Relaxed structures from a DFT study of one Mg atom on free-standing graphene with a four-atom hole (one C and its three neighbours) whose 6 rim atoms each carry one H

They can include metastable forms and reference structures, such as a clean host or a free molecule. Learned potentials proposed many of the starting structures, and made any amorphous part.

A slab (C68H6Mg), relaxed in r2SCAN+rVV10:
75
Lattice="14.7285 0 0 -7.3642 12.7552 0 0 0 14" pbc="T T F"
H -6.155 11.457 4.845
C 8.594 10.479 5.298
H 6.134 11.583 5.257
C 7.359 9.845 5.54
C 6.134 10.541 5.551
C -4.913 9.908 5.694
C -4.901 8.501 5.941
C 7.37 8.474 5.901
C -3.687 10.648 5.888
C 8.602 7.79 5.988
C -2.459 9.945 6.027
C 4.939 9.943 5.979
C -3.682 12.079 6.043
C 4.926 0.027 6.093
H 0.413 1.609 6.065
C -3.675 7.811 6.11
C 6.144 7.8 6.077
C -2.448 8.522 6.112
C 4.923 8.519 6.112
C -1.221 10.653 6.111
C -1.214 12.072 6.101
C 7.378 0.025 6.173
C 2.518 0.072 6.216
C 4.935 1.444 6.19
C 7.376 1.442 6.213
C 2.509 1.468 6.244
C 6.156 2.152 6.218
C 7.372 4.274 6.249
C 7.372 5.686 6.201
C 9.824 5.69 6.247
C -3.677 6.399 6.248
C 6.146 6.392 6.198
C 8.6 6.387 6.151
C -1.221 7.817 6.249
C 0.01 8.527 6.247
C 2.471 8.531 6.249
C 0.011 9.947 6.196
C 2.486 9.957 6.239
C 1.243 10.657 6.235
C 3.718 10.668 6.234
C 1.242 12.074 6.233
C 1.306 2.176 6.262
C 3.73 2.172 6.253
C 8.593 2.153 6.293
C 3.703 3.58 6.316
C 6.149 3.568 6.252
C 8.595 3.568 6.292
C 4.927 4.283 6.287
C 9.816 4.281 6.34
C 4.922 5.695 6.284
C 3.695 6.405 6.322
C 1.24 7.819 6.296
C 3.698 7.821 6.252
C 9.824 0.031 6.364
C 9.812 1.447 6.403
C 1.24 3.556 6.447
C 2.471 4.281 6.408
C -2.453 5.695 6.385
C 2.468 5.696 6.397
C -1.223 6.402 6.386
C 1.236 6.4 6.385
H -5.788 12.338 6.394
C 11.032 3.581 6.496
C -2.467 4.287 6.547
C 0.004 5.681 6.469
C 3.702 12.088 6.486
C 11.01 2.172 6.574
C -0.003 4.267 6.601
C -1.255 3.573 6.79
C 12.186 0.067 6.905
C 12.194 1.475 6.921
C 13.36 2.225 7.168
H 5.726 12.302 7.195
H -0.533 1.713 7.618
Mg 8.152 10.331 9.155

A slab (C68H6Mg), relaxed in r2SCAN+rVV10:
75
Lattice="14.7285 0 0 -7.3642 12.7552 0 0 0 14" pbc="T T F"
H -6.16 11.46 4.843
C 8.59 10.479 5.289
H 6.131 11.582 5.254
C 7.356 9.844 5.53
C 6.131 10.54 5.544
C -4.916 9.905 5.68
C -4.904 8.498 5.921
C 7.367 8.471 5.883
C -3.69 10.644 5.875
C 8.599 7.786 5.966
C -2.462 9.941 6.01
C 4.936 9.939 5.969
C -3.685 12.074 6.033
C 4.923 0.023 6.077
H 0.41 1.601 6.066
C 8.597 6.383 6.125
C -3.678 7.807 6.087
C 6.141 7.797 6.059
C -2.451 8.518 6.09
C 4.92 8.515 6.098
C -1.224 10.649 6.094
C -1.217 12.067 6.084
C 7.375 0.021 6.154
C 2.516 0.067 6.213
C 4.932 1.44 6.173
C 7.373 1.438 6.192
C 2.507 1.463 6.236
C 6.153 2.148 6.196
C 3.727 2.167 6.237
C 6.146 3.564 6.228
C 7.369 4.27 6.223
C 7.369 5.682 6.176
C 9.822 5.686 6.219
C -3.68 6.395 6.221
C 6.143 6.388 6.176
C -1.224 7.813 6.227
C 3.695 7.817 6.235
C 0.007 8.523 6.228
C 2.468 8.526 6.233
C 0.008 9.942 6.178
C 2.483 9.953 6.225
C 1.24 10.653 6.22
C 3.715 10.664 6.224
C 1.239 12.07 6.216
C 9.821 0.026 6.348
C 8.59 2.149 6.269
C 1.303 2.17 6.256
C 3.7 3.575 6.296
C 8.592 3.564 6.266
C 4.924 4.279 6.265
C 9.813 4.277 6.313
C 4.919 5.69 6.262
C 3.692 6.4 6.302
C 1.237 7.814 6.278
C 9.809 1.443 6.383
C 1.236 3.552 6.433
C 2.468 4.277 6.39
C -2.456 5.69 6.36
C 0 5.676 6.449
C 2.465 5.692 6.378
C -1.226 6.398 6.363
C 1.232 6.395 6.365
H -5.788 12.332 6.399
C 11.029 3.577 6.471
C -2.471 4.283 6.523
C 3.698 12.084 6.476
C 11.006 2.168 6.554
C -0.006 4.262 6.584
C -1.259 3.57 6.772
C 12.18 0.064 6.897
C 12.189 1.472 6.908
C 13.354 2.223 7.156
H 5.718 12.299 7.193
H -0.541 1.714 7.612
Mg 8.171 10.264 9.157

A slab (C68H6Mg), relaxed in r2SCAN+rVV10:
75
Lattice="14.7285 0 0 -7.3642 12.7552 0 0 0 14" pbc="T T F"
H -6.152 11.456 4.835
C 8.598 10.482 5.296
H 6.139 11.587 5.259
C 7.364 9.85 5.546
C 6.139 10.547 5.557
C -4.907 9.913 5.693
C -4.895 8.508 5.947
C 7.376 8.481 5.912
C -3.681 10.654 5.883
H 0.418 1.618 6.042
C 8.608 7.796 6
C 4.945 9.949 5.989
C -2.454 9.952 6.026
C -3.676 12.086 6.032
C 4.932 0.034 6.088
C -3.669 7.818 6.116
C 6.15 7.807 6.091
C -2.442 8.529 6.114
C 4.929 8.526 6.125
C -1.215 10.66 6.112
C -1.208 12.079 6.102
C 7.384 0.032 6.179
C 2.524 0.08 6.197
C 7.382 1.449 6.222
C 2.515 1.476 6.226
C 4.941 1.451 6.187
C 1.311 2.184 6.242
C 3.736 2.179 6.243
C 6.162 2.159 6.223
C 7.378 5.693 6.217
C 6.152 6.399 6.213
C 8.606 6.394 6.166
C 0.015 8.535 6.25
C 0.017 9.954 6.2
C 2.492 9.964 6.247
C 1.249 10.664 6.242
C 3.724 10.675 6.243
C 1.248 12.081 6.242
C 8.599 2.16 6.306
C 3.709 3.587 6.312
C 6.154 3.575 6.261
C 8.601 3.575 6.307
C 4.933 4.29 6.293
C 7.378 4.281 6.263
C 4.928 5.702 6.294
C 9.83 5.697 6.26
C -3.671 6.406 6.256
C 3.701 6.412 6.329
C -1.215 7.824 6.251
C 1.246 7.826 6.3
C 3.704 7.828 6.262
C 2.477 8.538 6.256
C 9.83 0.037 6.375
C 9.818 1.454 6.415
C 1.246 3.563 6.434
C 2.477 4.288 6.402
C 9.822 4.288 6.353
C -2.447 5.701 6.389
C 2.474 5.703 6.398
C -1.217 6.409 6.387
C 1.242 6.407 6.385
H -5.784 12.348 6.371
C 11.039 3.587 6.505
C 0.01 5.688 6.466
C 3.708 12.094 6.495
C 11.016 2.179 6.583
C -2.461 4.294 6.55
C 0.004 4.273 6.594
C -1.247 3.579 6.786
C 12.193 0.073 6.909
C 12.202 1.481 6.924
C 13.37 2.231 7.163
H 5.734 12.308 7.197
H -0.52 1.719 7.606
Mg 8.211 10.372 9.164

A slab (C68H6Mg), relaxed in r2SCAN+rVV10:
75
Lattice="14.7285 0 0 -7.3642 12.7552 0 0 0 14" pbc="T T F"
H -5.583 12.596 5.701
H -6.361 11.296 5.752
H 0.429 1.731 6.316
C 2.562 0.147 6.363
C 8.507 10.462 6.404
H 6.079 11.515 6.374
C -4.943 9.884 6.63
C -3.665 12.086 6.61
C 2.517 1.529 6.693
C 1.316 2.238 6.669
C 7.292 9.807 6.743
C 6.079 10.493 6.725
C -3.699 10.635 6.66
C -2.475 9.928 6.922
C 4.912 0.018 6.964
C 9.799 8.489 6.981
C 4.912 1.434 7.12
C 3.705 2.174 7.084
C 1.227 3.558 7.119
C -3.702 7.797 7.101
C 8.574 7.779 7.146
C -2.472 8.512 7.063
C 7.33 8.454 7.125
C -1.247 10.633 7.065
C -1.241 12.056 7.1
C -1.247 7.802 7.209
C -0.02 8.51 7.248
C -0.021 9.927 7.219
C 4.891 9.907 7.169
C 7.344 0.008 7.265
C 7.344 1.423 7.336
C 6.125 2.133 7.305
C 3.678 3.567 7.293
C -0.018 4.245 7.341
C 2.447 4.268 7.304
C -2.476 5.674 7.325
C -0.02 5.662 7.342
C 9.8 5.676 7.337
C -1.249 6.383 7.307
C 8.575 6.378 7.32
C 11.025 6.385 7.259
C 1.209 7.8 7.336
C 6.109 7.779 7.329
C 4.887 8.494 7.344
C 1.206 10.638 7.33
C 1.207 12.055 7.346
C 8.563 2.135 7.433
C 6.121 3.55 7.405
C 8.569 3.551 7.441
C 4.9 4.264 7.42
C 7.344 4.258 7.439
C 9.793 4.264 7.429
C 2.436 5.678 7.416
C 7.346 5.672 7.416
C 1.209 6.383 7.356
C 6.117 6.372 7.438
C 3.659 7.798 7.438
C 2.435 8.509 7.376
C 2.445 9.934 7.375
C 3.673 10.641 7.386
C 9.79 0.01 7.476
C 9.785 1.429 7.504
C -1.253 3.539 7.545
C 11.016 3.559 7.492
C 12.247 4.263 7.451
C 4.892 5.673 7.477
C 3.662 6.383 7.473
C 10.994 2.152 7.584
C 3.666 12.065 7.582
C 12.205 1.453 7.824
C 12.175 0.052 7.905
C 13.407 2.179 7.875
H -0.42 1.646 8.145
H 5.722 12.298 8.186
Mg -5.433 11.661 8.299

A slab (C68H6Mg), relaxed in r2SCAN+rVV10:
75
Lattice="14.7285 0 0 -7.3642 12.7552 0 0 0 14" pbc="T T F"
H -6.249 11.199 5.225
H 5.976 11.32 5.472
H -5.646 12.573 5.692
H 0.49 1.76 6.008
C 6.045 10.376 6.021
C 8.517 10.485 6.037
C 2.588 0.166 6.195
C 7.301 9.756 6.202
C 1.361 2.259 6.416
C -4.929 9.913 6.374
C -3.705 10.651 6.434
C -3.669 12.102 6.434
C 2.557 1.539 6.487
C 4.882 9.856 6.597
C 4.929 0.025 6.747
C 7.343 8.441 6.711
C -4.916 8.512 6.68
C -2.475 9.946 6.657
C -3.688 7.814 6.819
C 8.595 7.785 6.816
C -2.462 8.527 6.781
C -1.235 10.643 6.77
C -1.216 12.066 6.826
C 4.946 1.438 6.918
C 3.743 2.182 6.884
C 1.258 3.571 6.862
C -1.234 7.817 6.903
C 6.128 7.767 6.927
C -0.007 8.519 6.902
C 4.897 8.477 6.904
C -0.01 9.933 6.865
C 2.455 9.929 6.899
C 1.23 10.638 6.916
C 3.692 10.638 6.856
C 7.383 0.008 6.965
C 0 5.679 7.043
C -3.682 6.4 6.981
C -1.23 6.399 7.011
C 1.23 6.393 7.047
C 8.603 6.384 7.027
C 1.223 7.806 6.979
C 2.45 8.509 6.964
C 1.253 12.051 6.972
C 7.39 1.42 7.085
C 6.169 2.132 7.088
C 3.711 3.575 7.08
C 0.006 4.266 7.056
C 2.478 4.275 7.071
C -2.453 5.694 7.05
C 2.458 5.686 7.142
C 7.378 5.673 7.133
C 9.831 5.681 7.067
C 6.145 6.371 7.125
C 3.671 7.794 7.064
C 3.725 12.022 7.143
C 2.497 12.736 7.121
C 9.847 1.417 7.227
C 8.624 2.123 7.183
C 8.617 3.548 7.196
C 6.16 3.553 7.182
C 11.062 3.556 7.224
C -2.448 4.281 7.185
C 4.936 4.269 7.195
C 7.386 4.258 7.193
C 9.834 4.263 7.171
C 4.92 5.678 7.204
C 3.684 6.387 7.175
C 11.062 2.138 7.295
C -1.221 3.574 7.26
Mg 6.989 11.923 7.276
C 12.293 1.448 7.5
C 13.444 2.19 7.537
C 4.959 12.722 7.689
H -0.356 1.685 7.783
H 4.905 12.522 8.775

A slab (C68H6Mg), relaxed in r2SCAN+rVV10:
75
Lattice="14.7285 0 0 -7.3642 12.7552 0 0 0 14" pbc="T T F"
Mg 0.037 2.22 5.695
H -6.146 11.569 5.841
H 6.148 11.561 5.801
C 6.135 10.518 6.083
C 8.593 10.522 6.11
C 7.364 9.843 6.162
C 7.363 8.445 6.401
C -4.923 9.901 6.443
C 4.92 9.898 6.41
C 7.362 1.401 6.526
C 6.133 7.76 6.484
C 8.594 7.761 6.493
C 4.907 8.474 6.516
C 9.819 8.476 6.536
C -0.003 12.736 6.532
C 6.146 2.112 6.579
C 8.58 2.112 6.565
C 6.138 3.526 6.592
C 8.589 3.526 6.583
C 7.363 4.232 6.557
C 7.363 5.646 6.55
C 6.134 6.349 6.557
C 8.593 6.349 6.56
C 3.682 7.774 6.649
C 2.465 9.906 6.626
C -1.229 10.611 6.644
C 1.225 10.611 6.627
C 3.691 10.616 6.612
C -1.226 12.027 6.586
C 1.221 12.026 6.567
C 4.931 1.402 6.705
C 9.795 1.401 6.674
C 4.913 4.238 6.689
C 9.815 4.238 6.678
C 4.908 5.65 6.656
C 9.819 5.649 6.656
C 3.682 6.357 6.728
C 11.045 6.357 6.734
C -3.685 7.775 6.666
C -2.458 8.483 6.688
C 2.455 8.482 6.669
C -2.468 9.908 6.653
C -0.002 9.903 6.666
C -3.694 10.618 6.652
C -2.442 12.742 6.694
C 2.439 12.741 6.659
C -1.228 7.775 6.788
C 1.226 7.775 6.78
C -0.001 8.484 6.752
C 3.665 12.038 6.83
C 3.738 2.123 6.913
C 10.99 2.122 6.874
C 3.702 3.538 6.877
C 11.028 3.536 6.853
C -2.46 5.652 6.896
C 2.459 5.653 6.895
C -1.226 6.36 6.935
C 1.224 6.36 6.933
C -3.668 12.04 6.878
C 2.475 4.246 7.032
C 12.255 4.243 7.017
C 0 5.649 7.077
C 12.145 1.412 7.248
C 2.597 0.022 7.325
C 12.133 0.019 7.266
C 2.586 1.417 7.306
C 0 4.237 7.339
C -1.271 3.534 7.366
C 1.274 3.54 7.39
C 1.414 2.149 7.64
C 13.321 2.136 7.582
H 5.655 12.262 7.613
H -5.653 12.265 7.675
H -0.751 1.593 8.224
H 0.761 1.628 8.305

A slab (C68H6Mg), relaxed in r2SCAN+rVV10:
75
Lattice="14.7285 0 0 -7.3642 12.7552 0 0 0 14" pbc="T T F"
H 1.301 2.319 5.426
H -6.138 11.339 5.548
H 6.13 11.465 5.931
C 8.605 10.381 6.047
C 7.37 9.754 6.297
C 6.139 10.434 6.274
C 1.218 2.122 6.515
C -4.913 9.841 6.491
Mg 14.169 0.921 6.555
C 7.372 8.402 6.714
C 4.944 9.872 6.715
C -3.683 10.593 6.682
C 2.482 1.391 6.818
C 8.601 7.729 6.847
C 9.824 8.445 6.795
C -2.457 9.895 6.84
C -3.671 12.012 6.81
C 2.511 0.031 6.911
C 4.921 1.384 6.938
C 3.703 2.104 6.884
C 6.139 7.733 6.889
C 4.921 8.452 6.894
C -1.218 10.604 6.925
C -1.209 12.016 6.913
C -2.44 12.72 6.877
C 6.146 2.09 7.018
C 3.677 3.515 6.955
C 6.134 3.503 7.05
C 4.901 4.212 7.029
C 6.135 6.324 7.021
C 8.595 6.327 7.031
C -3.676 7.764 6.975
C 3.693 7.763 7.034
C -2.447 8.475 6.951
C 2.47 8.486 7.026
C 0.016 9.899 7.005
C 2.491 9.911 6.996
C 1.252 10.608 7.022
C 3.729 10.625 6.959
C 1.254 12.023 7.045
C 0.021 12.726 6.999
C 7.376 1.384 7.053
C 1.194 3.526 7.082
C 2.427 4.223 7.071
C 7.363 4.211 7.104
C 4.907 5.631 7.066
C 7.366 5.622 7.056
C 9.82 5.639 7.142
C 3.684 6.347 7.099
C 11.05 6.356 7.128
C -1.222 7.778 7.091
C 1.241 7.783 7.098
C 0.012 8.487 7.065
H -5.79 12.274 7.071
C 8.598 2.094 7.163
C 8.591 3.511 7.179
C 9.811 4.231 7.244
C 2.45 5.642 7.161
C -1.223 6.368 7.244
C 1.232 6.36 7.19
C 3.73 12.029 7.205
C 2.483 12.729 7.173
C 9.825 1.394 7.258
C -2.453 5.662 7.251
C 0.006 5.655 7.307
C 11.021 2.132 7.447
C 11.032 3.539 7.398
C 0.007 4.226 7.396
C 12.263 4.256 7.424
C 12.267 0.03 7.567
C -1.257 3.561 7.657
C 12.219 1.441 7.782
H 5.721 12.215 8.023
C 13.364 2.224 8.099
H -0.5 1.759 8.574

A slab (C68H6Mg), relaxed in r2SCAN+rVV10:
75
Lattice="14.7285 0 0 -7.3642 12.7552 0 0 0 14" pbc="T T F"
H 5.945 10.748 5.222
H -6.077 11.627 6.248
C 6.139 10.708 6.31
C 7.407 9.942 6.509
C 8.624 10.569 6.486
Mg 13.822 0.111 6.72
C 7.388 8.531 6.709
C 7.379 0.016 6.83
C 7.382 1.441 6.8
C 6.17 2.16 6.81
C 6.162 3.578 6.822
C 7.385 4.288 6.811
C 7.385 5.708 6.807
C 6.156 6.426 6.816
C 8.614 6.404 6.836
C 6.154 7.839 6.772
C 8.616 7.822 6.785
C -4.876 8.515 6.83
C -4.875 9.931 6.762
C 4.947 0.028 6.942
C 4.957 1.446 6.929
C 8.595 2.156 6.878
C 8.607 3.573 6.872
C 4.936 4.296 6.914
C 4.929 5.709 6.914
C 9.84 5.693 6.942
C 4.918 8.568 6.875
C 4.914 9.99 6.854
C -1.206 12.06 6.869
C 1.226 12.057 6.937
C 9.836 4.278 6.981
C -3.658 6.386 7.031
C 3.703 6.409 7.034
C -3.655 7.804 6.964
C 3.703 7.834 7.025
C -2.433 8.51 7.004
C -2.441 9.936 6.973
C 0.012 9.931 7.029
C -3.661 10.647 6.965
C -1.207 10.643 6.965
C 1.235 10.642 7.038
C 9.795 0.022 7.095
C 9.796 1.442 7.076
C 3.767 2.17 7.126
C 3.723 3.584 7.088
C -1.206 7.797 7.109
C 1.238 7.799 7.139
C 0.015 8.509 7.106
C 2.469 8.521 7.084
C 2.467 9.936 7.102
C 3.7 10.652 7.143
C 11.044 3.57 7.191
C -2.436 5.674 7.192
C 2.482 5.689 7.176
C -1.205 6.379 7.229
C 1.241 6.383 7.234
C -3.637 12.079 7.158
C 10.987 2.157 7.293
C -2.445 4.261 7.33
C 2.492 4.276 7.258
C 0.017 5.658 7.351
C 3.617 12.075 7.402
C 2.618 1.466 7.529
C 2.644 0.07 7.607
C -1.239 3.549 7.633
C 1.288 3.547 7.575
C 0.014 4.24 7.574
C 12.105 1.463 7.8
C 1.446 2.18 7.819
C 12.013 0.065 7.979
C 13.346 2.15 7.965
H -5.584 12.321 8.021
H 0.708 1.602 8.323
H 5.433 12.287 8.526
H -0.785 1.76 8.778

A slab (C68H6), relaxed in r2SCAN+rVV10:
74
Lattice="14.7285 0 0 -7.3642 12.7552 0 0 0 14" pbc="T T F"
H -5.652 12.39 5.632
C 2.57 0.101 6.087
H 0.386 1.675 6.058
C 2.503 1.485 6.338
C 1.288 2.197 6.351
C -3.685 12.082 6.467
C 4.903 0.02 6.712
C 3.697 2.161 6.688
C -3.711 10.651 6.652
C 4.906 1.437 6.764
C 1.211 3.533 6.772
C 9.793 8.501 6.84
C -4.948 9.93 6.8
C -2.489 9.939 6.786
H 6.167 11.621 6.808
C 6.121 2.14 6.915
C 3.669 3.56 6.858
C 2.436 4.258 6.896
C 11.02 6.38 6.928
C -3.708 7.797 6.854
C 8.57 7.785 6.929
C -2.483 8.512 6.869
C -1.251 10.64 6.868
C -1.249 12.059 6.87
C 7.337 0.011 7.001
C 7.338 1.428 7.002
C 6.114 3.554 6.962
C 8.561 3.554 7.044
C -0.027 4.229 7.022
C 4.89 4.263 6.965
C 7.337 4.26 7
C 9.785 4.263 7.047
C -2.483 5.669 7
C -0.027 5.651 7.017
C 2.429 5.669 7.024
C 4.882 5.672 7.039
C 7.337 5.673 6.996
C 9.793 5.672 6.963
C -1.255 6.377 7.005
C 1.201 6.377 7.02
C 6.107 6.373 7.03
C 8.567 6.373 6.96
C -1.256 7.799 6.958
C 6.104 7.785 7.05
C -0.027 8.51 7.005
C 7.337 8.465 6.986
C -0.027 9.931 7.001
C 7.336 9.874 6.985
C 6.122 10.563 7
C 8.551 10.562 6.974
C 8.554 2.14 7.092
C 12.238 4.259 7.136
C 3.654 6.38 7.079
C 1.202 7.799 7.055
C 3.654 7.797 7.143
C 2.429 8.512 7.133
C 4.881 8.501 7.144
C 1.197 10.64 7.132
C 1.196 12.059 7.131
C 9.768 1.437 7.246
C 11.005 3.56 7.165
C 2.436 9.939 7.211
C 4.893 9.93 7.182
H -6.225 11.619 7.17
C 9.771 0.019 7.293
C 10.977 2.161 7.333
C -1.266 3.534 7.27
C 3.658 10.651 7.339
C 3.631 12.081 7.533
C 12.17 1.483 7.687
C 13.384 2.198 7.689
C 12.104 0.096 7.92
H -0.445 1.677 7.987
H 5.6 12.379 8.368
